Relaxed surfaces of PuFeC2 (Amm2)

Miller indices refer to the conventional cell with roughly a = 3.6 Å, b = 4.5 Å, c = 6.1 Å. A slab's termination, or an adsorbate's site, needn't be the most stable one. Unless it was free, the lattice is the bulk crystal's, which may come from another functional.

A (111) slab with N added as an adsorbate (12 C, 6 Fe, 1 N and 6 Pu atoms, net moment 21 μB), relaxed in RPBE with the first 10 atoms held:
25
Lattice="-2.7387 5.1483 0 -4.8963 -5.1483 0 0 0 21.568" pbc="T T F"
C -5.737 1.09 6.8
C -1.92 1.09 6.8
Pu -4.878 -2.576 7.223
C -4.844 0.145 7.188
C -1.026 0.145 7.188
Pu -3.8 2.572 7.223
Fe -6.812 -0.325 7.578
Fe -2.994 -0.325 7.578
C -2.979 -1.721 8.944
C -1.9 3.428 8.944
C -5.931 -2.463 9.742
Pu -4.835 0.017 9.838
Pu -1.096 0.04 9.772
C -4.877 2.698 9.789
Fe -4.066 -2.855 10.169
Fe -2.982 2.429 10.32
C -6.693 0.893 11.483
C -2.935 0.925 11.583
C -5.931 0.003 12.229
C -2.137 -0.037 12.207
Fe -2.976 4.634 12.2
Pu -5.86 -2.637 12.493
Pu -4.968 2.532 12.548
Fe -4.046 -0.345 12.628
N -4.063 -2.029 13.464

A (111) slab (12 C, 6 Fe and 6 Pu atoms, net moment 23.8 μB), relaxed in RPBE with the first 10 atoms held:
24
Lattice="-2.7387 5.1483 0 -4.8963 -5.1483 0 0 0 21.568" pbc="T T F"
C -5.737 1.09 6.8
C -1.92 1.09 6.8
Pu -4.878 -2.576 7.223
C -4.844 0.145 7.188
C -1.026 0.145 7.188
Pu -3.8 2.572 7.223
Fe -6.812 -0.325 7.578
Fe -2.994 -0.325 7.578
C -2.979 -1.721 8.944
C -1.9 3.428 8.944
C -5.932 -2.421 9.792
Pu -4.939 0.072 9.765
Pu -1.121 0.072 9.764
C -4.854 2.728 9.793
Fe -4.053 -2.698 10.336
Fe -2.974 2.449 10.336
C -3.94 -4.141 11.64
C -2.861 1.006 11.637
Fe -4.008 -0.442 12.232
C -5.887 0.021 12.247
C -2.069 0.021 12.246
Fe -2.929 4.706 12.228
Pu -5.918 -2.571 12.448
Pu -4.84 2.576 12.448
